Relaxed structures: amorphous Ge28S43Te22Se7

A learned potential made each cell by melting and quenching, and DFT then relaxed it at 0 K.

A cell of the glass, with its volume free (28 Ge, 43 S, 7 Se and 22 Te atoms), relaxed in r2SCAN+rVV10:
100
Lattice="14.4024 0 0 0 14.4024 0 0 0 14.4024" pbc="T T T"
Te 3.132 13.336 0.012
Te 9.367 10.656 0.222
Ge 4.413 1.149 0.313
Se 2.974 8.075 0.424
Te 6.973 0.697 0.516
Ge 1.117 6.68 0.892
S 9.611 13.035 0.89
S 1.578 4.489 0.957
S 6.465 7.898 1.199
Ge 4.648 6.625 1.266
Se 8.334 4.363 1.453
Ge 9.62 6.344 1.644
S 11.793 5.795 1.946
Te 4.608 12.077 1.942
S 4.167 2.4 2.177
S 12.328 9.478 2.229
S 1.299 10.849 2.568
S 12.874 12.873 2.814
S 0.55 7.071 3.023
Ge 12.755 7.451 3.079
S 3.995 5.841 3.218
S 9.238 7.674 3.391
Ge 7.025 7.944 3.364
Ge 13.64 10.881 3.416
S 11.882 1.437 3.486
Ge 2.612 12.363 3.599
Te 8.794 13.37 3.629
S 1.56 14.371 3.589
Te 8.949 3.551 3.777
Ge 3.247 1.371 3.937
Ge 11.325 13.774 4.169
S 13.472 4.23 4.438
Te 6.439 10.234 4.405
Ge 5.749 6.223 4.593
Se 5.085 0.421 5.083
S 2.75 3.229 5.132
S 12.186 7.247 5.232
S 10.14 10.255 5.342
Ge 12.337 2.522 5.362
Te 6.753 4.006 5.405
S 13.894 10.462 5.578
S 3.104 11.657 5.666
Ge 0.677 3.568 5.848
Ge 12.038 9.318 6.02
Se 8.076 13.289 6.098
S 11.78 13.393 6.331
S 10.387 2.513 6.467
Ge 9.988 12.076 6.645
S 13.989 1.784 6.665
Te 4.565 7.252 6.681
Ge 3.894 13.529 6.679
Te 6.607 9.054 6.898
S 1.283 5.322 7.184
S 12.24 5.137 7.809
Te 2.13 0.18 8.163
S 12.147 8.817 8.191
S 5.507 12.961 8.178
Ge 10.891 3.5 8.448
Te 2.084 10.577 8.649
S 7.773 1.361 8.67
Ge 14.203 5.062 8.832
S 9.686 11.569 8.798
Te 3.973 2.331 8.893
S 9.112 4.721 8.973
Ge 5.779 0.526 9.252
Ge 11.636 10.638 9.358
S 5.693 4.324 9.648
S 0.585 3.217 9.731
Te 3.199 8.278 9.712
S 13.175 12.238 9.681
Ge 7.583 3.297 9.809
Se 11.465 1.792 9.961
Te 8.389 8.062 10.132
S 14.131 6.794 10.258
Te 6.869 10.435 10.682
Te 2.27 12.244 10.801
Ge 13.402 2.528 11.119
S 11.541 9.869 11.444
S 5.827 14.147 11.38
Ge 13.262 11.306 11.717
S 14.324 0.669 11.817
Te 4.665 9.078 11.814
S 9.313 13.652 11.78
S 2.374 5.423 11.936
Se 8.154 2.91 12.098
Ge 0.175 5.726 12.169
Te 7.635 6.653 12.284
Ge 7.602 0.648 12.392
Te 1.13 10.4 12.53
S 13.113 4.113 12.69
S 3.406 2.214 12.992
Te 6.904 10.869 13.518
Ge 10.674 13.901 13.52
Ge 3.073 4.279 13.709
S 14.006 7.24 13.745
Te 9.916 7.437 13.692
Se 12.649 12.515 13.701
S 11.49 1.468 13.976
Ge 13.734 0.582 14.097
S 5.123 4.986 14.22

A cell of the glass, with its volume free (28 Ge, 43 S, 7 Se and 22 Te atoms), relaxed in r2SCAN+rVV10:
100
Lattice="14.401 0 0 0 14.401 0 0 0 14.401" pbc="T T T"
Te 9.629 0.046 0.36
S 10.176 10.83 0.433
Ge 3.706 12.073 0.429
Te 13.739 12.867 0.567
S 2.081 10.501 0.666
Ge 11.422 9.017 0.779
Te 6.082 11.124 1.019
S 3.141 14.208 0.996
S 5.816 5.472 1.056
S 9.992 7.33 1.155
Ge 11.264 12.606 1.279
S 2.662 3.341 1.365
Ge 2.017 5.51 1.366
Ge 4.896 3.471 1.49
S 14.205 5.675 1.634
Te 13.624 1.68 1.709
Te 7.773 14.175 2.327
S 12.745 9.262 2.584
Ge 13.52 3.986 2.923
S 11.316 4.365 2.92
Ge 2.777 13.898 3.146
Te 7.839 2.391 3.313
Se 3.32 6.162 3.293
Te 0.398 12.523 3.255
S 5.442 2.615 3.497
S 11.256 12.595 3.537
S 3.631 9.963 3.562
Ge 0.021 0.729 3.971
Ge 11.494 10.416 4.013
S 9.392 9.661 4.078
S 4.662 13.13 4.066
S 2.179 1.247 4.367
Se 8.625 5.843 4.47
Ge 2.838 8.106 4.565
Se 0.481 8.24 4.827
S 0.098 4.346 4.904
Ge 10.858 5.139 4.931
Ge 3.834 11.41 5.233
Ge 9.555 7.85 5.373
S 11.646 7.099 5.677
S 7.995 12.775 5.812
S 13.326 0.93 5.92
Te 1.547 12.263 6.211
Se 12.282 10.544 6.272
Ge 13.331 3.159 6.388
Te 6.127 4.902 6.351
Ge 0.217 9.977 6.393
S 11.121 3.585 6.51
Te 9.611 14.395 6.609
Te 7.905 2.182 6.746
S 5.376 10.822 6.709
Te 3.928 7.996 6.881
S 8.4 8.448 7.159
Ge 6.313 12.794 7.247
S 4.794 0.051 7.294
Te 2.295 5.94 7.615
Ge 7.526 6.518 7.929
S 14.155 4.165 8.22
Te 4.404 4.2 8.333
S 0.657 9.18 8.438
Se 1.418 1.137 8.537
S 13.579 12.291 8.989
Ge 5.677 0.42 9.34
S 2.838 12.043 9.441
S 6.886 12.878 9.393
Te 7.328 2.381 9.477
Se 9.046 5.473 9.497
S 6.134 7.395 9.469
Te 11.828 1.215 9.705
Ge 0.852 11.021 9.712
Ge 0.663 2.93 9.936
Se 11.764 8.792 10.03
Ge 2.329 14.12 10.181
Ge 13.302 13.721 10.692
Te 10.104 12.566 10.753
S 4.19 0.671 10.987
S 2.241 4.069 10.96
Ge 7.335 6.24 10.955
S 0.092 6.764 11.036
Te 9.705 9.871 11.079
Te 5.976 10.158 11.202
Te 13.068 2.828 11.614
S 5.913 4.734 11.778
S 0.481 10.389 11.8
S 0.812 14.095 11.827
Ge 12.633 7.588 11.886
S 11.376 5.779 12.35
S 12.016 12.76 12.264
Ge 0.69 5.04 12.507
Te 4.343 8.493 12.553
S 3.597 12.273 12.624
S 7.978 7.503 12.7
Ge 2.481 10.334 12.83
Te 7.151 11.955 13.085
Ge 9.64 6.298 13.604
Ge 6.757 4.308 13.79
S 2.245 6.403 13.762
S 13.122 8.686 13.798
S 8.978 4.185 13.954
S 5.892 2.304 14.254

A cell of the glass, with its volume free (28 Ge, 43 S, 7 Se and 22 Te atoms), relaxed in r2SCAN+rVV10:
100
Lattice="14.485 0 0 0 14.485 0 0 0 14.485" pbc="T T T"
Te 4.444 2.799 0.293
Ge 8.68 4.906 0.32
S 1.15 0.453 0.388
S 12.377 13.37 0.612
Ge 14.289 2.227 0.71
S 0.802 4.163 0.687
S 12.539 9.399 0.714
S 1.169 11.333 1.157
S 6.764 5.42 1.347
Se 9.52 0.945 1.481
Ge 2.985 1.025 1.483
Ge 7.023 7.632 1.631
S 10.225 4.632 1.884
Te 8.895 10.887 1.928
S 3.872 13.506 1.949
Ge 14.369 9.689 2.013
S 1.044 7.781 2.136
Ge 11.719 0.369 2.158
Se 9.204 8.413 2.239
S 13.156 2.02 2.62
Ge 9.349 2.827 2.894
Ge 2.147 12.397 2.867
S 2.666 2.264 3.327
S 5.591 8.153 3.271
S 7.156 2.702 3.391
S 0.678 13.739 3.907
S 11.397 13.626 4.032
Se 13.526 10.426 4.081
Te 7.266 11.518 4.127
S 0.968 4.993 4.228
Ge 0.904 7.232 4.309
S 3.021 10.973 4.33
S 4.544 4.843 4.378
S 10.778 2.776 4.576
Ge 2.094 0.768 4.827
S 8.158 5.855 4.924
Ge 6.619 4.221 4.963
Ge 6.847 7.696 5.093
S 2.723 8.007 5.345
Te 13.18 8.18 5.296
Ge 10.521 0.7 5.377
S 3.943 14.236 5.558
S 8.375 0.453 5.904
Te 8.256 9.759 5.892
Ge 3.863 6.224 6.012
Ge 2.971 12.316 6.136
Ge 0.989 4.332 6.386
Te 0.789 1.762 6.799
S 5.576 7.302 6.926
Te 0.482 12.721 6.928
Te 13.058 5.107 7.037
Se 6.128 3.128 7.064
S 11.835 0.496 7.15
Ge 8.218 2.113 7.458
S 9.903 3.607 7.533
S 2.678 5.23 7.621
S 4.359 11.362 7.606
Te 11.698 10.696 7.843
Te 10.535 8.237 8.133
Ge 10.816 1.873 8.597
Te 5.08 13.332 8.921
S 10.249 12.158 9.079
Te 0.984 11.345 9.306
S 8.843 1.106 9.395
Ge 12.965 4.406 9.545
Te 3.294 8.51 9.488
S 14.135 7.902 9.667
S 12.449 2.286 10.031
S 7.736 4.686 10.063
Ge 5.483 5.467 10.072
Ge 11.975 7.593 10.161
Te 3.909 3.087 10.373
Te 7.365 8.27 10.479
S 0.474 4.46 10.558
S 11.419 5.508 10.711
Te 5.179 9.907 10.889
Ge 13.659 11.88 11.115
Ge 0.535 6.597 11.246
Ge 11.094 12.189 11.175
Te 3.736 13.186 11.28
Te 5.856 1.425 11.356
Se 2.822 7.021 11.533
S 10.87 14.378 11.782
Ge 7.171 3.63 11.894
S 11.401 8.935 11.877
Se 14.478 13.937 11.93
S 0.251 10.372 12.456
S 5.697 5.312 12.583
Ge 7.123 7.157 12.772
Te 9.332 11.159 12.806
Te 7.918 13.558 13.116
Ge 12.592 0.11 13.198
Te 2.354 3.599 13.196
S 14.028 6.786 13.245
Ge 13.258 8.875 13.156
Se 9.354 6.637 13.376
Te 5.509 12.355 13.355
S 12.754 2.277 13.55
S 8.527 3.037 13.582
S 6.193 8.58 14.25

A cell of the glass, with its volume free (28 Ge, 43 S, 7 Se and 22 Te atoms), relaxed in r2SCAN+rVV10:
100
Lattice="14.477 0 0 0 14.477 0 0 0 14.477" pbc="T T T"
Ge 12.434 1.441 0.215
S 3.689 7.324 0.281
Ge 2.928 9.457 0.302
Ge 9.855 13.795 0.545
Se 11.228 3.408 0.661
S 14.447 2.144 0.888
Ge 13.462 4.156 1.027
Te 9.123 8.841 1
Se 7.019 4.435 1.066
Ge 4.144 1.568 1.167
Ge 7.751 2.192 1.537
S 11.825 14.244 1.534
S 2.675 14.393 1.568
S 6.089 0.674 1.777
S 8.565 12.75 2.064
S 3.554 3.495 2.153
S 1.988 9.863 2.307
S 11.831 11.077 2.53
Te 12.577 8.781 2.564
Ge 9.605 10.831 2.632
S 10.473 5.498 2.711
S 14.186 5.26 2.818
S 5.499 8.983 2.965
S 8.767 2.105 3.517
S 4.907 12.19 3.514
Te 6.883 5.058 3.634
Ge 3.776 10.263 3.611
Ge 3.299 13.743 3.579
Ge 10.349 3.688 3.958
S 12.166 2.37 4.085
Ge 2.989 2.742 4.183
Ge 9.157 6.685 4.241
S 0.909 2.003 4.336
Ge 5.305 7.163 4.254
Ge 13.924 3.706 4.411
Se 3.041 6.506 4.549
S 1.44 12.903 4.462
S 4.181 0.931 4.814
Se 8.67 10.313 4.803
Te 13.902 8.817 4.946
S 11.27 12.85 5.341
S 7.708 14.066 5.273
S 3.04 9.831 5.687
Ge 9.126 12.4 5.792
Te 3.606 4.501 5.976
Te 12.224 6.876 6.025
S 6.539 7.453 6.138
Te 9.46 4.726 6.155
Ge 2.357 11.926 6.251
S 13.843 0.318 6.605
Te 14.008 4.916 6.678
Ge 11.742 14.192 7.044
S 10.341 1.453 7.159
Te 4.424 13.168 7.238
Ge 8.425 0.292 7.269
S 0.695 11.413 7.663
Ge 5.873 8.81 7.863
S 8.857 12.682 8.032
S 6.95 1.538 8.345
Te 9.968 7.683 8.252
Ge 14.32 13.408 8.298
S 2.201 6.985 8.511
Te 11.176 10.168 8.463
Te 4.938 11.154 8.928
S 1.885 3.463 9.012
S 12.199 13.114 8.989
Ge 4.314 7.414 9.143
S 12.832 2.245 9.308
S 5.024 5.274 9.297
S 8.599 4.728 9.736
Te 7.707 8.388 9.7
Te 13.377 9.455 9.875
Ge 8.12 2.549 10.01
Te 1.546 14.359 9.967
Ge 0.423 2.205 10.136
Ge 1.732 5.453 10.069
S 14.065 5.971 10.408
S 9.656 1.108 10.711
Ge 6.63 5.006 10.813
Se 4.107 8.755 11.143
Ge 11.6 2.116 11.179
S 6.538 2.865 11.539
S 11.38 4.219 11.836
Te 4.865 0.103 12.149
Ge 13.573 4.651 12.118
S 2.767 5.251 12.065
S 0.431 2.869 12.249
Te 12.393 8.917 12.387
Te 3.18 12.442 12.423
S 12.379 0.548 12.605
Ge 4.15 6.932 12.605
Se 6.461 6.292 12.776
Te 10.389 12.26 12.973
S 1.44 9.689 13.109
Se 3.717 2.021 13.375
Te 8.349 10.497 13.416
Te 13.82 10.814 13.708
S 13.963 5.749 14.008
Te 4.833 11.097 14.213
S 8.878 1.246 14.287

A cell of the glass, with its volume free (28 Ge, 43 S, 7 Se and 22 Te atoms), relaxed in r2SCAN+rVV10:
100
Lattice="14.4932 0 0 0 14.4932 0 0 0 14.4932" pbc="T T T"
Te 14.168 2.981 0.547
Ge 4.299 1.679 0.992
Ge 5.07 9.498 0.952
Te 9.146 8.02 1.14
Ge 11.092 6.313 1.199
S 5.622 14.396 1.324
Te 1.148 5.134 1.439
S 10.523 4.17 1.501
Te 12.323 10.084 1.455
Se 4.953 3.868 1.69
Se 1.351 8.612 1.957
S 4.374 11.208 2.234
S 2.549 1.344 2.327
Te 11.034 12.343 2.279
Ge 2.776 3.551 2.713
S 5.493 8.091 2.666
S 12.244 6.608 3.102
Ge 14.28 9.985 3.13
Te 12.526 0.998 3.511
Ge 11.488 4.541 3.526
S 0.64 11.988 3.589
Te 8.899 11.409 3.716
Ge 4.702 9.769 3.917
S 13.059 3.189 4.339
Te 6.597 2.358 4.416
S 9.495 4.463 4.575
Te 10.025 0.709 4.722
Te 5.855 5.049 4.962
Te 1.052 5.948 4.971
S 13.907 8.843 5.034
S 3.639 12.888 4.969
Te 2.389 3.529 5.231
S 2.907 9.317 5.152
Ge 2.037 11.37 5.237
S 6.277 10.29 5.433
Se 10.228 8.515 5.756
S 12.116 11.978 5.885
Ge 10.169 10.848 5.964
S 6.913 13.608 6.026
Ge 5.28 12.111 6.302
Ge 5.977 1.086 6.516
Ge 13.567 10.433 6.575
S 3.775 1.027 6.921
Te 9.46 4.209 6.918
Te 10.474 1.529 7.216
S 0.975 11.421 7.199
Te 12.418 5.556 7.525
Te 5.818 5.565 7.58
Te 0.635 6.326 7.688
Ge 11.404 7.942 7.742
Se 0.223 0.209 7.767
Te 0.393 2.833 7.845
S 9.267 11.505 7.957
S 4.496 11.976 8.35
S 6.598 1.964 8.485
S 3.824 4.531 8.497
S 12.883 9.469 8.452
Ge 4.404 2.375 8.611
S 6.701 8.781 8.802
Ge 8.672 9.712 9.133
Te 3.026 8.256 9.408
Ge 4.801 9.934 9.357
S 9.933 7.904 9.462
S 12.216 13.275 9.763
Ge 14.307 14.088 10.007
S 11.759 2.804 10.167
S 3.285 1.495 10.305
Ge 14.008 2.956 10.258
S 1.187 12.395 10.579
S 8.857 1.074 11.021
S 8.588 10.87 11.227
S 6.078 3.531 11.426
Te 0.421 5.089 11.382
S 5.199 10.963 11.371
S 0.098 1.199 11.522
Ge 11.607 12.819 11.85
Ge 4.751 1.759 11.926
Se 7.172 7.437 11.984
S 5.833 14.325 12.135
Ge 8.026 2.796 12.223
S 9.45 4.499 12.225
Ge 11.341 3.27 12.296
Ge 6.729 9.737 12.322
Te 10.741 10.382 12.261
Ge 9.996 0.034 12.636
Ge 0.527 11.84 12.624
S 0.373 9.598 12.759
Ge 13.208 4.569 13.248
S 13.247 12.991 13.366
S 3.262 1.965 13.541
S 11.198 1.554 13.751
Se 12.488 6.75 13.817
S 3.7 8.654 13.905
Ge 6.913 0.221 14.037
S 8.678 13.37 14.063
S 7.617 2.307 14.355
Te 7.147 6.616 14.404
S 6.866 10.434 14.437
Se 2.079 12.155 14.403
Ge 1.828 9.798 14.456

A cell of the glass, with its volume free (28 Ge, 43 S, 7 Se and 22 Te atoms), relaxed in r2SCAN+rVV10:
100
Lattice="14.3929 0 0 0 14.3929 0 0 0 14.3929" pbc="T T T"
Te 11.145 7.325 0.285
Se 3.163 10.294 0.338
Ge 10.032 1.332 0.464
Te 4.719 4.948 0.664
S 1.394 2.765 0.834
Te 0.309 7.608 0.759
S 14.137 12.285 0.818
S 9.312 3.363 0.924
S 5.231 0.207 1.057
Te 9.319 9.233 1.164
Ge 13.594 1.881 1.555
S 12.789 4.097 1.646
Te 7.036 6.129 1.553
S 8.103 12.211 1.802
Ge 2.14 8.898 1.961
S 10.878 0.043 2.104
Ge 12.643 7.838 2.365
Ge 10.752 3.951 2.539
Ge 6.869 13.949 2.465
S 2.038 13.793 2.599
Ge 13.98 11.22 2.803
Ge 4.081 0.081 2.94
Ge 1.776 3.164 2.905
Ge 3.869 5.815 2.934
S 4.013 8.039 2.867
S 12.13 10 2.903
S 7.771 1.431 3.245
S 3.917 2.405 3.4
Se 9.748 5.886 3.421
S 1.8 5.269 3.596
S 1.358 10.168 3.635
Ge 9.813 0.831 3.956
Se 0.061 2.176 4.248
Te 6.493 9.251 4.219
S 5.493 13.333 4.178
S 10.903 2.693 4.423
Ge 1.043 0.003 4.526
Te 12.013 6.51 4.59
S 5.239 5.319 4.749
Te 13.404 12.84 4.773
Te 8.818 10.406 4.967
Ge 4.26 3.474 5.456
Se 0.16 6.762 6.05
Te 4.736 10.458 6.07
Te 9.781 13.614 6.07
S 2.516 14.127 6.204
Te 2.52 8.682 6.251
S 2.303 3.534 6.513
S 5.288 2.037 6.79
Te 12.222 9.783 6.959
Te 9.675 8.857 7.13
Ge 3.11 1.619 7.32
S 10.013 2.853 7.5
Ge 10.756 0.782 8.007
Te 3.495 6.868 8.032
S 13.013 0.719 8.116
Ge 13.861 6.582 8.241
S 11.66 6.227 8.502
Te 6.011 9.075 8.467
S 8.088 5.516 8.76
Te 7.415 11.477 8.808
Se 0.808 12.08 8.794
Te 11.139 11.575 8.907
S 0.448 4.707 9.014
Ge 9.008 3.56 9.348
Ge 13.16 13.187 9.325
S 2.46 1.063 9.36
S 0.001 8.352 9.499
S 7.362 2.125 9.829
S 4.305 4.29 9.792
Te 5.459 13.072 9.794
Ge 2.135 7.923 10.002
Te 9.701 14.153 10.263
S 3.142 9.869 10.421
Ge 11.369 5.695 10.66
Ge 3.092 2.712 10.782
Ge 7.916 6.46 10.795
S 6.449 8.077 10.786
Ge 1.417 11.203 10.905
Ge 5.982 3.392 11.025
S 10.515 3.654 10.985
Ge 0.6 5.134 11.161
S 9.928 7.243 11.448
S 13.507 13.812 11.463
S 2.173 6.588 11.815
S 1.254 3.149 11.976
S 13.07 5.778 12.129
S 4.685 1.961 12.172
Ge 11.452 14.072 12.219
S 0.028 10.155 12.314
Se 7.173 4.835 12.435
Te 5.386 12.092 12.446
S 2.183 12.745 12.389
Se 7.763 11.228 12.523
S 11.741 1.552 13.42
S 10.946 12.345 13.585
S 8.263 0.472 13.748
Ge 1.22 11.287 13.846
Ge 8.771 12.707 14.056
Te 7.067 8.392 14.302
